Relaxed structures from a DFT study of Sb on Mo's site at the coherent twin boundary on (112) in Mo (Im-3m)

They can include metastable forms and reference structures, such as a clean host or a free molecule. Learned potentials proposed many of the starting structures, and made any amorphous part.

A guest at one site (Mo167Sb), relaxed in r2SCAN with the slip held:
168
Lattice="0 -8.9119 0 8.1861 4.4559 0 0 0 36.1514" pbc="T T T"
Mo 0.904 -6.684 1.221
Mo 3.636 -6.684 1.221
Mo 0.906 -2.228 1.222
Mo 3.635 -2.228 1.221
Mo 6.36 -2.228 1.218
Mo 6.36 2.228 1.224
Mo 2.726 -4.457 2.506
Mo 5.457 -4.454 2.505
Mo 8.182 -4.457 2.507
Mo 2.726 0.001 2.506
Mo 5.457 -0.002 2.505
Mo 8.182 0.001 2.507
Mo 1.82 -6.684 3.785
Mo 1.824 -2.228 3.798
Mo 4.548 -2.228 3.801
Mo 7.279 -2.228 3.791
Mo 4.547 2.228 3.807
Mo 7.278 2.228 3.794
Mo 3.655 -4.461 5.066
Mo 6.375 -4.458 5.081
Mo 0.919 -4.446 5.065
Mo 0.919 -0.01 5.065
Mo 3.655 0.005 5.066
Mo 6.375 0.002 5.081
Mo 2.729 -6.684 6.345
Mo 8.178 -2.228 6.324
Mo 2.726 -2.228 6.365
Mo 5.44 -2.228 6.362
Mo 5.469 2.228 6.366
Mo 8.179 2.228 6.367
Mo 4.556 -4.464 7.622
Mo 7.271 -4.457 7.628
Mo 1.841 -4.424 7.594
Mo 1.841 -0.032 7.594
Mo 4.556 0.008 7.622
Mo 7.271 0.001 7.628
Sb 0.855 -6.684 8.986
Mo 3.682 -6.684 8.986
Mo 0.903 -2.228 8.986
Mo 3.626 -2.228 8.986
Mo 6.249 -2.228 8.986
Mo 6.377 2.228 8.986
Mo 4.556 -4.464 10.35
Mo 7.271 -4.457 10.344
Mo 4.556 0.008 10.35
Mo 7.271 0.001 10.344
Mo 1.841 -4.424 10.378
Mo 1.841 -0.032 10.378
Mo 2.729 -6.684 11.627
Mo 2.726 -2.228 11.607
Mo 5.44 -2.228 11.61
Mo 8.178 -2.228 11.648
Mo 5.469 2.228 11.606
Mo 8.179 2.228 11.605
Mo 3.655 -4.461 12.906
Mo 6.375 -4.458 12.891
Mo 0.919 -4.446 12.907
Mo 0.919 -0.01 12.907
Mo 3.655 0.005 12.906
Mo 6.375 0.002 12.891
Mo 1.82 -6.684 14.186
Mo 1.824 -2.228 14.174
Mo 4.548 -2.228 14.171
Mo 7.279 -2.228 14.181
Mo 4.547 2.228 14.165
Mo 7.278 2.228 14.178
Mo 2.726 -4.457 15.466
Mo 5.457 -4.454 15.467
Mo 8.182 -4.457 15.465
Mo 2.726 0.001 15.466
Mo 5.457 -0.002 15.467
Mo 8.182 0.001 15.465
Mo 6.36 2.228 16.748
Mo 0.904 -6.684 16.751
Mo 3.636 -6.684 16.751
Mo 0.906 -2.228 16.75
Mo 3.635 -2.228 16.751
Mo 6.36 -2.228 16.754
Mo 1.816 -4.455 18.034
Mo 4.543 -4.457 18.035
Mo 7.274 -4.456 18.035
Mo 1.816 0 18.034
Mo 4.543 0.001 18.035
Mo 7.274 0 18.035
Mo 2.726 -6.684 19.317
Mo 2.727 -2.228 19.318
Mo 5.456 -2.228 19.316
Mo 8.184 -2.228 19.317
Mo 5.455 2.228 19.318
Mo 8.183 2.228 19.316
Mo 0.909 -4.455 20.603
Mo 3.638 -4.455 20.603
Mo 6.366 -4.456 20.603
Mo 0.909 0 20.603
Mo 3.638 -0.001 20.603
Mo 6.366 0 20.603
Mo 1.815 -6.684 21.892
Mo 1.813 -2.228 21.891
Mo 4.543 -2.228 21.891
Mo 7.271 -2.228 21.891
Mo 4.543 2.228 21.891
Mo 7.271 2.228 21.891
Mo 2.72 -4.457 23.17
Mo 5.449 -4.456 23.169
Mo 8.178 -4.456 23.169
Mo 2.72 0.001 23.17
Mo 5.449 0 23.169
Mo 8.178 0 23.169
Mo 0.918 -6.684 24.456
Mo 3.647 -6.684 24.456
Mo 0.919 -2.228 24.455
Mo 3.647 -2.228 24.455
Mo 6.376 -2.228 24.456
Mo 6.376 2.228 24.455
Mo 1.82 -4.456 25.707
Mo 4.549 -4.456 25.707
Mo 7.277 -4.456 25.707
Mo 1.82 0 25.707
Mo 4.549 0 25.707
Mo 7.277 0 25.707
Mo 0.023 -6.684 27.062
Mo 2.752 -6.684 27.062
Mo 0.022 -2.228 27.062
Mo 2.751 -2.228 27.062
Mo 5.481 -2.228 27.062
Mo 5.481 2.228 27.062
Mo 1.82 -4.456 28.417
Mo 4.549 -4.456 28.416
Mo 7.277 -4.456 28.416
Mo 1.82 0 28.417
Mo 4.549 0 28.416
Mo 7.277 0 28.416
Mo 0.918 -6.684 29.668
Mo 3.647 -6.684 29.668
Mo 0.919 -2.228 29.669
Mo 3.647 -2.228 29.669
Mo 6.376 -2.228 29.668
Mo 6.376 2.228 29.668
Mo 2.72 -4.457 30.954
Mo 5.449 -4.456 30.954
Mo 8.178 -4.456 30.954
Mo 2.72 0.001 30.954
Mo 5.449 0 30.954
Mo 8.178 0 30.954
Mo 1.815 -6.684 32.232
Mo 1.813 -2.228 32.232
Mo 4.543 -2.228 32.232
Mo 7.271 -2.228 32.232
Mo 4.543 2.228 32.232
Mo 7.271 2.228 32.232
Mo 0.909 -4.455 33.521
Mo 3.638 -4.455 33.521
Mo 6.366 -4.456 33.521
Mo 0.909 0 33.521
Mo 3.638 -0.001 33.521
Mo 6.366 0 33.521
Mo 2.726 -6.684 34.806
Mo 2.727 -2.228 34.805
Mo 5.456 -2.228 34.807
Mo 8.184 -2.228 34.806
Mo 5.455 2.228 34.805
Mo 8.183 2.228 34.808
Mo 1.816 -4.455 36.09
Mo 4.543 -4.457 36.088
Mo 7.274 -4.456 36.088
Mo 1.816 0 36.09
Mo 4.543 0.001 36.088
Mo 7.274 0 36.088

A guest at one site (Mo167Sb), relaxed in r2SCAN with the slip held:
168
Lattice="0 -8.9119 0 8.1861 4.4559 0 0 0 36.1514" pbc="T T T"
Mo 0.903 -6.684 1.223
Mo 3.635 -6.686 1.221
Mo 0.903 -2.228 1.223
Mo 3.635 -2.226 1.221
Mo 6.368 -2.229 1.222
Mo 6.368 2.229 1.222
Mo 2.728 -4.456 2.508
Mo 5.455 -4.456 2.511
Mo 0.001 0 2.504
Mo 2.727 0 2.495
Mo 5.447 0 2.523
Mo 8.183 0 2.504
Mo 1.826 -6.671 3.788
Mo 1.826 -2.24 3.788
Mo 4.562 -2.221 3.79
Mo 7.277 -2.223 3.797
Mo 4.562 2.221 3.79
Mo 7.277 2.223 3.797
Mo 0.899 0 5.031
Mo 0.916 -4.456 5.075
Mo 3.657 -4.456 5.07
Mo 6.365 -4.456 5.074
Mo 3.647 0 5.087
Mo 6.413 0 5.085
Mo 2.756 -6.636 6.336
Mo 2.756 -2.276 6.336
Mo 0.002 -6.702 6.386
Mo 0.002 -2.21 6.386
Mo 5.464 -2.228 6.366
Mo 5.464 2.228 6.366
Mo 1.837 -4.456 7.617
Mo 4.575 -4.456 7.626
Mo 7.212 -4.456 7.634
Mo 4.654 0 7.617
Mo 7.309 0 7.624
Sb 1.866 0 7.653
Mo 3.636 -6.678 8.997
Mo 0.871 -6.638 9.021
Mo 0.871 -2.274 9.021
Mo 3.636 -2.234 8.997
Mo 6.349 -2.22 9.01
Mo 6.349 2.22 9.01
Mo 1.799 -4.456 10.344
Mo 4.532 -4.456 10.333
Mo 7.264 -4.456 10.374
Mo 1.811 0 10.394
Mo 4.553 0 10.357
Mo 7.273 0 10.355
Mo 2.723 -6.68 11.618
Mo 2.723 -2.231 11.618
Mo 5.447 -2.226 11.613
Mo 8.168 -2.225 11.611
Mo 5.447 2.226 11.613
Mo 8.168 2.225 11.611
Mo 0.912 -4.456 12.893
Mo 3.635 -4.456 12.882
Mo 6.363 -4.456 12.895
Mo 0.913 0 12.89
Mo 3.639 0 12.895
Mo 6.366 0 12.899
Mo 1.819 -6.683 14.175
Mo 1.819 -2.229 14.175
Mo 4.549 -2.227 14.177
Mo 7.278 -2.231 14.174
Mo 4.549 2.227 14.177
Mo 7.278 2.231 14.174
Mo 2.725 -4.456 15.463
Mo 5.451 -4.456 15.461
Mo 8.181 -4.456 15.468
Mo 2.722 0 15.463
Mo 5.453 0 15.461
Mo 8.182 0 15.464
Mo 0.907 -6.684 16.749
Mo 3.636 -6.685 16.748
Mo 0.907 -2.228 16.749
Mo 3.636 -2.227 16.748
Mo 6.366 -2.227 16.752
Mo 6.366 2.227 16.752
Mo 1.82 -4.456 18.031
Mo 4.549 -4.456 18.032
Mo 7.277 -4.456 18.03
Mo 1.821 0 18.032
Mo 4.547 0 18.032
Mo 7.275 0 18.031
Mo 0.004 -6.684 19.315
Mo 2.732 -6.684 19.315
Mo 0.004 -2.228 19.315
Mo 2.732 -2.228 19.315
Mo 5.46 -2.229 19.314
Mo 5.46 2.229 19.314
Mo 0.914 -4.456 20.6
Mo 3.643 -4.456 20.599
Mo 6.372 -4.456 20.601
Mo 0.915 0 20.599
Mo 3.645 0 20.6
Mo 6.373 0 20.6
Mo 1.82 -6.684 21.889
Mo 1.82 -2.228 21.889
Mo 4.548 -2.228 21.889
Mo 7.277 -2.228 21.889
Mo 4.548 2.228 21.889
Mo 7.277 2.228 21.889
Mo 2.725 -4.456 23.167
Mo 5.455 -4.456 23.166
Mo 8.184 -4.456 23.167
Mo 2.725 0 23.167
Mo 5.455 0 23.167
Mo 8.184 0 23.167
Mo 0.923 -6.684 24.452
Mo 3.653 -6.684 24.452
Mo 0.923 -2.228 24.452
Mo 3.653 -2.228 24.452
Mo 6.381 -2.228 24.453
Mo 6.381 2.228 24.453
Mo 1.826 -4.456 25.705
Mo 4.553 -4.456 25.705
Mo 7.282 -4.456 25.705
Mo 1.826 0 25.706
Mo 4.553 0 25.705
Mo 7.283 0 25.706
Mo 0.02 -6.684 27.059
Mo 2.747 -6.684 27.059
Mo 0.02 -2.228 27.059
Mo 2.747 -2.228 27.059
Mo 5.478 -2.228 27.06
Mo 5.478 2.228 27.06
Mo 1.81 -4.456 28.413
Mo 4.54 -4.456 28.415
Mo 7.268 -4.456 28.413
Mo 1.81 0 28.416
Mo 4.541 0 28.414
Mo 7.268 0 28.416
Mo 0.911 -6.684 29.667
Mo 3.64 -6.684 29.666
Mo 0.911 -2.228 29.667
Mo 3.64 -2.228 29.666
Mo 6.368 -2.229 29.667
Mo 6.368 2.229 29.667
Mo 2.713 -4.456 30.953
Mo 5.441 -4.456 30.952
Mo 8.171 -4.456 30.955
Mo 2.714 0 30.952
Mo 5.441 0 30.954
Mo 8.171 0 30.953
Mo 1.809 -6.683 32.23
Mo 1.809 -2.229 32.23
Mo 4.538 -2.229 32.232
Mo 7.265 -2.228 32.23
Mo 4.538 2.229 32.232
Mo 7.265 2.228 32.23
Mo 0.903 -4.456 33.521
Mo 3.632 -4.456 33.519
Mo 6.363 -4.456 33.521
Mo 0.904 0 33.517
Mo 3.631 0 33.52
Mo 6.361 0 33.519
Mo 2.723 -6.685 34.806
Mo 2.723 -2.227 34.806
Mo 5.45 -2.227 34.803
Mo 8.181 -2.228 34.804
Mo 5.45 2.227 34.803
Mo 8.181 2.228 34.804
Mo 1.815 -4.456 36.088
Mo 4.542 -4.456 36.089
Mo 7.269 -4.456 36.085
Mo 1.815 0 36.093
Mo 4.545 0 36.089
Mo 7.266 0 36.092

A guest at one site (Mo167Sb), relaxed in r2SCAN with the slip held:
168
Lattice="0 -8.9119 0 8.1861 4.4559 0 0 0 36.1514" pbc="T T T"
Mo 0.911 -6.684 1.21
Mo 3.63 -6.684 1.236
Mo 0.911 -2.228 1.225
Mo 3.637 -2.228 1.229
Mo 6.369 -2.228 1.226
Mo 6.366 2.228 1.222
Mo 2.738 -4.464 2.5
Mo 5.452 -4.462 2.506
Mo 0.002 -4.442 2.499
Mo 0.002 -0.014 2.499
Mo 2.738 0.008 2.5
Mo 5.452 0.006 2.506
Mo 7.261 -2.228 3.736
Mo 1.822 -6.684 3.806
Mo 1.829 -2.228 3.801
Mo 4.536 -2.228 3.799
Mo 4.577 2.228 3.808
Mo 7.266 2.228 3.797
Mo 0.937 -4.402 5.046
Mo 0.937 -0.054 5.046
Mo 3.65 -4.451 5.078
Mo 6.374 -4.45 5.093
Mo 3.65 -0.005 5.078
Mo 6.374 -0.006 5.093
Mo 2.786 -6.684 6.36
Mo 2.716 -2.228 6.382
Mo 5.385 -2.228 6.378
Sb 8.179 -2.228 6.394
Mo 5.439 2.228 6.375
Mo 8.172 2.228 6.374
Mo 1.813 -4.46 7.624
Mo 4.536 -4.46 7.646
Mo 1.813 0.004 7.624
Mo 4.536 0.004 7.646
Mo 7.24 -4.515 7.669
Mo 7.24 0.059 7.669
Mo 0.928 -6.684 9.041
Mo 3.633 -6.684 9.004
Mo 0.909 -2.228 9.005
Mo 3.602 -2.228 8.992
Mo 6.336 -2.228 9.005
Mo 6.351 2.228 8.992
Mo 1.831 -4.454 10.354
Mo 4.554 -4.461 10.354
Mo 7.289 -4.454 10.365
Mo 1.831 -0.002 10.354
Mo 4.554 0.005 10.354
Mo 7.289 -0.002 10.365
Mo 0.001 -6.684 11.614
Mo 2.725 -6.684 11.612
Mo 2.725 -2.228 11.609
Mo 5.461 -2.228 11.586
Mo 5.455 2.228 11.612
Mo 8.179 2.228 11.601
Mo 0.924 -4.456 12.895
Mo 3.653 -4.452 12.893
Mo 6.38 -4.454 12.892
Mo 0.924 0 12.895
Mo 3.653 -0.004 12.893
Mo 6.38 -0.002 12.892
Mo 1.825 -6.684 14.173
Mo 1.824 -2.228 14.172
Mo 4.553 -2.228 14.175
Mo 7.28 -2.228 14.169
Mo 4.553 2.228 14.173
Mo 7.283 2.228 14.172
Mo 2.729 -4.456 15.462
Mo 5.456 -4.456 15.462
Mo 2.729 0 15.462
Mo 5.456 0 15.462
Mo 8.184 0 15.463
Mo 8.184 4.456 15.463
Mo 0.908 -6.684 16.746
Mo 3.637 -6.684 16.747
Mo 0.908 -2.228 16.746
Mo 3.637 -2.228 16.745
Mo 6.366 -2.228 16.746
Mo 6.365 2.228 16.747
Mo 1.818 -4.455 18.03
Mo 4.547 -4.456 18.03
Mo 7.275 -4.456 18.03
Mo 1.818 -0.001 18.03
Mo 4.547 0 18.03
Mo 7.275 0 18.03
Mo 2.727 -6.684 19.313
Mo 2.727 -2.228 19.314
Mo 5.455 -2.228 19.312
Mo 8.185 -2.228 19.313
Mo 5.456 2.228 19.313
Mo 8.185 2.228 19.313
Mo 0.908 -4.456 20.598
Mo 3.637 -4.456 20.599
Mo 6.366 -4.456 20.599
Mo 0.908 0 20.598
Mo 3.637 0 20.599
Mo 6.366 0 20.599
Mo 1.812 -6.684 21.887
Mo 1.812 -2.228 21.887
Mo 4.541 -2.228 21.888
Mo 7.269 -2.228 21.888
Mo 4.54 2.228 21.888
Mo 7.269 2.228 21.888
Mo 2.717 -4.456 23.165
Mo 5.446 -4.456 23.166
Mo 8.174 -4.456 23.166
Mo 2.717 0 23.165
Mo 5.446 0 23.166
Mo 8.174 0 23.166
Mo 0.913 -6.684 24.451
Mo 3.642 -6.684 24.451
Mo 0.913 -2.228 24.451
Mo 3.642 -2.228 24.45
Mo 6.371 -2.228 24.452
Mo 6.371 2.228 24.452
Mo 1.814 -4.456 25.704
Mo 4.542 -4.456 25.704
Mo 7.271 -4.456 25.704
Mo 1.814 0 25.704
Mo 4.542 0 25.704
Mo 7.271 0.001 25.704
Mo 0.011 -6.684 27.058
Mo 2.741 -6.684 27.059
Mo 0.012 -2.228 27.059
Mo 2.741 -2.228 27.058
Mo 5.468 -2.228 27.058
Mo 5.47 2.228 27.06
Mo 1.817 -4.457 28.411
Mo 4.547 -4.455 28.414
Mo 7.275 -4.455 28.414
Mo 1.817 0.001 28.411
Mo 4.547 -0.001 28.414
Mo 7.275 -0.001 28.414
Mo 0.921 -6.684 29.667
Mo 3.648 -6.684 29.667
Mo 0.919 -2.228 29.667
Mo 3.646 -2.228 29.667
Mo 6.376 -2.228 29.669
Mo 6.377 2.228 29.666
Mo 2.725 -4.454 30.954
Mo 5.451 -4.456 30.953
Mo 8.182 -4.457 30.951
Mo 2.725 -0.002 30.954
Mo 5.451 0 30.953
Mo 8.182 0.001 30.951
Mo 1.817 -6.684 32.231
Mo 1.817 -2.228 32.231
Mo 4.549 -2.228 32.233
Mo 7.275 -2.228 32.228
Mo 4.547 2.228 32.231
Mo 7.274 2.228 32.232
Mo 0.914 -4.457 33.52
Mo 3.641 -4.457 33.517
Mo 6.373 -4.456 33.517
Mo 0.914 0.001 33.52
Mo 3.641 0.001 33.517
Mo 6.373 0 33.517
Mo 0.002 -6.684 34.81
Mo 2.733 -6.684 34.807
Mo 0.005 -2.228 34.807
Mo 2.733 -2.228 34.804
Mo 5.458 -2.228 34.8
Mo 5.456 2.228 34.809
Mo 1.823 -4.458 36.088
Mo 4.555 -4.455 36.088
Mo 7.277 -4.454 36.091
Mo 1.823 0.002 36.088
Mo 4.555 -0.001 36.088
Mo 7.277 -0.002 36.091

A guest at one site (Mo167Sb), relaxed in r2SCAN with the slip held:
168
Lattice="0 -8.9119 0 8.1861 4.4559 0 0 0 36.1514" pbc="T T T"
Sb 0.91 -6.684 1.234
Mo 3.704 -6.684 1.23
Mo 0.91 -2.228 1.235
Mo 3.642 -2.228 1.236
Mo 6.303 -2.228 1.235
Mo 6.363 2.228 1.229
Mo 2.73 -4.463 2.523
Mo 5.452 -4.459 2.531
Mo 2.73 0.007 2.523
Mo 5.452 0.004 2.531
Mo 8.161 0.056 2.553
Mo 8.161 4.4 2.553
Mo 1.835 -2.228 3.822
Mo 4.528 -2.228 3.81
Mo 7.284 -2.228 3.816
Mo 4.57 2.228 3.826
Mo 7.276 2.228 3.819
Mo 1.842 -6.684 3.875
Mo 3.652 -4.45 5.103
Mo 0.918 -4.445 5.109
Mo 6.37 -4.448 5.105
Mo 0.918 -0.01 5.109
Mo 3.652 -0.006 5.103
Mo 6.37 -0.007 5.105
Mo 2.725 -6.684 6.388
Mo 2.726 -2.228 6.387
Mo 5.461 -2.228 6.372
Mo 8.178 -2.228 6.396
Mo 5.455 2.228 6.38
Mo 8.179 2.228 6.384
Mo 1.824 -4.458 7.64
Mo 4.55 -4.455 7.639
Mo 7.279 -4.454 7.642
Mo 1.824 0.002 7.64
Mo 4.55 -0.001 7.639
Mo 7.279 -0.002 7.642
Mo 0.899 -6.684 8.995
Mo 3.631 -6.684 9
Mo 0.897 -2.228 8.996
Mo 3.628 -2.228 8.99
Mo 6.355 -2.228 8.994
Mo 6.356 2.228 8.999
Mo 1.823 -4.454 10.351
Mo 4.553 -4.456 10.353
Mo 7.281 -4.456 10.352
Mo 1.823 -0.002 10.351
Mo 4.553 0 10.353
Mo 7.281 0 10.352
Mo 2.722 -6.684 11.602
Mo 2.723 -2.228 11.603
Mo 5.451 -2.228 11.603
Mo 8.18 -2.228 11.603
Mo 5.452 2.228 11.604
Mo 8.18 2.228 11.604
Mo 0.92 -4.455 12.889
Mo 3.649 -4.456 12.889
Mo 6.377 -4.456 12.89
Mo 0.92 0 12.889
Mo 3.649 0 12.889
Mo 6.377 0 12.89
Mo 1.824 -6.684 14.167
Mo 1.825 -2.228 14.167
Mo 4.553 -2.228 14.167
Mo 7.282 -2.228 14.167
Mo 4.553 2.228 14.167
Mo 7.282 2.228 14.167
Mo 0 -4.456 15.457
Mo 2.728 -4.456 15.457
Mo 5.456 -4.456 15.456
Mo 0 0 15.457
Mo 2.728 0 15.457
Mo 5.456 0 15.456
Mo 0.909 -6.684 16.742
Mo 3.638 -6.684 16.742
Mo 0.909 -2.228 16.742
Mo 3.637 -2.228 16.742
Mo 6.366 -2.228 16.742
Mo 6.367 2.228 16.742
Mo 1.819 -4.456 18.025
Mo 4.548 -4.456 18.025
Mo 7.277 -4.456 18.025
Mo 1.819 0 18.025
Mo 4.548 0 18.025
Mo 7.277 0 18.025
Mo 0.001 -6.684 19.308
Mo 2.729 -6.684 19.308
Mo 0.001 -2.228 19.308
Mo 2.73 -2.228 19.308
Mo 5.458 -2.228 19.308
Mo 5.458 2.228 19.308
Mo 0.911 -4.456 20.593
Mo 3.639 -4.456 20.593
Mo 6.368 -4.456 20.593
Mo 0.911 0 20.593
Mo 3.639 0 20.593
Mo 6.368 0 20.593
Mo 1.814 -6.684 21.883
Mo 1.814 -2.228 21.883
Mo 4.543 -2.228 21.883
Mo 7.272 -2.228 21.883
Mo 4.543 2.228 21.883
Mo 7.272 2.228 21.883
Mo 2.719 -4.456 23.161
Mo 5.448 -4.456 23.16
Mo 8.176 -4.456 23.161
Mo 2.719 0 23.161
Mo 5.448 0 23.16
Mo 8.176 0 23.161
Mo 0.914 -6.684 24.447
Mo 3.643 -6.684 24.446
Mo 0.914 -2.228 24.448
Mo 3.643 -2.228 24.447
Mo 6.372 -2.228 24.447
Mo 6.372 2.228 24.447
Mo 1.814 -4.455 25.7
Mo 4.542 -4.456 25.699
Mo 7.27 -4.456 25.699
Mo 1.814 -0.001 25.7
Mo 4.542 0 25.699
Mo 7.27 0 25.699
Mo 0.011 -6.684 27.053
Mo 2.737 -6.684 27.053
Mo 0.011 -2.228 27.056
Mo 2.74 -2.228 27.054
Mo 5.469 -2.228 27.056
Mo 5.467 2.228 27.054
Mo 1.814 -4.457 28.409
Mo 4.542 -4.458 28.405
Mo 7.273 -4.457 28.408
Mo 1.814 0.001 28.409
Mo 4.542 0.002 28.405
Mo 7.273 0.001 28.408
Mo 0.913 -6.684 29.665
Mo 3.645 -6.684 29.664
Mo 0.916 -2.228 29.663
Mo 3.644 -2.228 29.661
Mo 6.369 -2.228 29.657
Mo 6.369 2.228 29.666
Mo 2.721 -4.458 30.947
Mo 5.452 -4.455 30.949
Mo 8.175 -4.455 30.949
Mo 2.721 0.002 30.947
Mo 5.452 -0.001 30.949
Mo 8.175 -0.001 30.949
Mo 1.815 -6.684 32.216
Mo 1.815 -2.228 32.231
Mo 4.54 -2.228 32.233
Mo 7.271 -2.228 32.227
Mo 4.534 2.228 32.24
Mo 7.27 2.228 32.228
Mo 3.646 -4.463 33.511
Mo 6.363 -4.463 33.513
Mo 0.912 -4.446 33.509
Mo 0.912 -0.01 33.509
Mo 3.646 0.007 33.511
Mo 6.363 0.007 33.513
Mo 8.166 -2.228 34.747
Mo 2.726 -6.684 34.81
Mo 2.733 -2.228 34.807
Mo 5.441 -2.228 34.801
Mo 5.482 2.228 34.814
Mo 8.176 2.228 34.802
Mo 4.553 -4.453 36.088
Mo 7.276 -4.45 36.098
Mo 1.843 -4.401 36.064
Mo 1.843 -0.055 36.064
Mo 4.553 -0.003 36.088
Mo 7.276 -0.006 36.098

A guest at one site (Mo167Sb), relaxed in r2SCAN with the slip held:
168
Lattice="0 -8.9119 0 8.1861 4.4559 0 0 0 36.1514" pbc="T T T"
Mo 3.638 -6.691 1.236
Mo 3.638 -2.221 1.236
Mo 6.361 -2.225 1.243
Mo 6.361 2.225 1.243
Mo 0.885 -6.629 1.269
Mo 0.885 -2.283 1.269
Mo 2.739 -4.456 2.533
Mo 5.431 -4.456 2.521
Mo 0.002 0 2.526
Mo 5.472 0 2.534
Mo 8.181 0 2.528
Mo 2.746 0 2.586
Mo 1.821 -6.674 3.83
Mo 1.821 -2.238 3.83
Mo 4.557 -2.234 3.824
Mo 7.273 -2.234 3.827
Mo 4.557 2.234 3.824
Mo 7.273 2.234 3.827
Mo 0.916 -4.456 5.096
Mo 3.647 -4.456 5.098
Mo 6.385 -4.456 5.087
Mo 0.917 0 5.108
Mo 3.65 0 5.099
Mo 6.378 0 5.094
Mo 2.723 -6.684 6.385
Mo 2.723 -2.228 6.385
Mo 5.447 -2.229 6.386
Mo 8.178 -2.23 6.388
Mo 5.447 2.229 6.386
Mo 8.178 2.23 6.388
Mo 1.821 -4.456 7.639
Mo 4.556 -4.456 7.636
Mo 7.279 -4.456 7.639
Mo 1.826 0 7.634
Mo 4.551 0 7.646
Mo 7.276 0 7.642
Mo 0.899 -6.685 8.995
Mo 3.627 -6.683 8.997
Mo 0.899 -2.227 8.995
Mo 3.627 -2.229 8.997
Mo 6.358 -2.228 8.998
Mo 6.358 2.228 8.998
Mo 4.554 -4.456 10.349
Mo 1.826 0 10.35
Mo 1.827 -4.456 10.351
Mo 7.283 -4.456 10.351
Mo 4.557 0 10.35
Mo 7.286 0 10.351
Mo 2.726 -6.685 11.602
Mo 2.726 -2.227 11.602
Mo 5.454 -2.228 11.603
Mo 8.182 -2.227 11.602
Mo 5.454 2.228 11.603
Mo 8.182 2.227 11.602
Mo 0.921 -4.456 12.889
Mo 3.65 -4.456 12.888
Mo 6.378 -4.456 12.888
Mo 0.921 0 12.888
Mo 3.649 0 12.889
Mo 6.378 0 12.889
Mo 1.825 -6.684 14.166
Mo 1.825 -2.228 14.166
Mo 4.554 -2.228 14.166
Mo 7.283 -2.228 14.166
Mo 4.554 2.228 14.166
Mo 7.283 2.228 14.166
Mo 0 -4.456 15.455
Mo 2.728 -4.456 15.456
Mo 5.457 -4.456 15.456
Mo -0.001 0 15.455
Mo 2.728 0 15.456
Mo 5.457 0 15.455
Mo 0.909 -6.684 16.741
Mo 3.638 -6.684 16.741
Mo 0.909 -2.228 16.741
Mo 3.638 -2.228 16.741
Mo 6.367 -2.228 16.741
Mo 6.367 2.228 16.741
Mo 1.819 -4.456 18.024
Mo 4.548 -4.456 18.024
Mo 7.276 -4.456 18.024
Mo 1.819 0 18.024
Mo 4.548 0 18.024
Mo 7.277 0 18.024
Mo 0 -6.684 19.307
Mo 2.729 -6.684 19.307
Mo 0 -2.228 19.307
Mo 2.729 -2.228 19.307
Mo 5.458 -2.228 19.307
Mo 5.458 2.228 19.307
Mo 0.91 -4.456 20.592
Mo 3.639 -4.456 20.592
Mo 6.367 -4.456 20.592
Mo 0.91 0 20.592
Mo 3.639 0 20.592
Mo 6.368 0 20.592
Mo 1.813 -6.684 21.882
Mo 1.813 -2.228 21.882
Mo 4.542 -2.228 21.881
Mo 7.271 -2.228 21.881
Mo 4.542 2.228 21.881
Mo 7.271 2.228 21.881
Mo 2.717 -4.456 23.159
Mo 5.446 -4.456 23.159
Mo 8.175 -4.456 23.159
Mo 2.717 0 23.16
Mo 5.446 0 23.16
Mo 8.175 0 23.159
Mo 0.913 -6.685 24.445
Mo 3.642 -6.683 24.445
Mo 0.913 -2.227 24.445
Mo 3.642 -2.228 24.445
Mo 6.37 -2.228 24.445
Mo 6.37 2.228 24.445
Mo 1.811 -4.456 25.697
Mo 4.538 -4.456 25.697
Mo 7.268 -4.456 25.697
Mo 1.812 0 25.698
Mo 4.542 0 25.697
Mo 7.27 0 25.699
Mo 5.467 -2.228 27.05
Mo 5.467 2.228 27.05
Mo 0.011 -6.683 27.051
Mo 2.739 -6.685 27.052
Mo 0.011 -2.229 27.051
Mo 2.739 -2.227 27.052
Mo 1.817 -4.456 28.408
Mo 4.548 -4.456 28.406
Mo 7.273 -4.456 28.402
Mo 1.812 0 28.414
Mo 4.545 0 28.409
Mo 7.268 0 28.412
Mo 0.916 -6.684 29.662
Mo 3.647 -6.686 29.66
Mo 0.916 -2.228 29.662
Mo 3.647 -2.225 29.66
Mo 6.378 -2.227 29.662
Mo 6.378 2.227 29.662
Mo 8.174 -4.456 30.949
Mo 2.721 0 30.939
Mo 8.177 0 30.949
Mo 2.722 -4.456 30.951
Mo 5.446 -4.456 30.953
Mo 5.44 0 30.961
Mo 1.817 -6.674 32.218
Mo 1.817 -2.238 32.218
Mo 4.551 -2.222 32.221
Mo 7.267 -2.222 32.223
Mo 4.551 2.222 32.221
Mo 7.267 2.222 32.223
Mo 0.9 -4.456 33.515
Mo 3.644 -4.456 33.519
Mo 6.352 -4.456 33.513
Mo 0.892 0 33.462
Mo 3.636 0 33.522
Mo 6.393 0 33.527
Mo 0 -6.691 34.812
Mo 2.753 -6.629 34.779
Mo 2.753 -2.283 34.779
Mo 0 -2.221 34.812
Mo 5.464 -2.231 34.804
Mo 5.464 2.231 34.804
Mo 1.819 -4.456 36.1
Mo 4.55 -4.456 36.102
Mo 7.213 -4.456 36.103
Sb 1.819 0 36.1
Mo 4.612 0 36.096
Mo 7.274 0 36.097
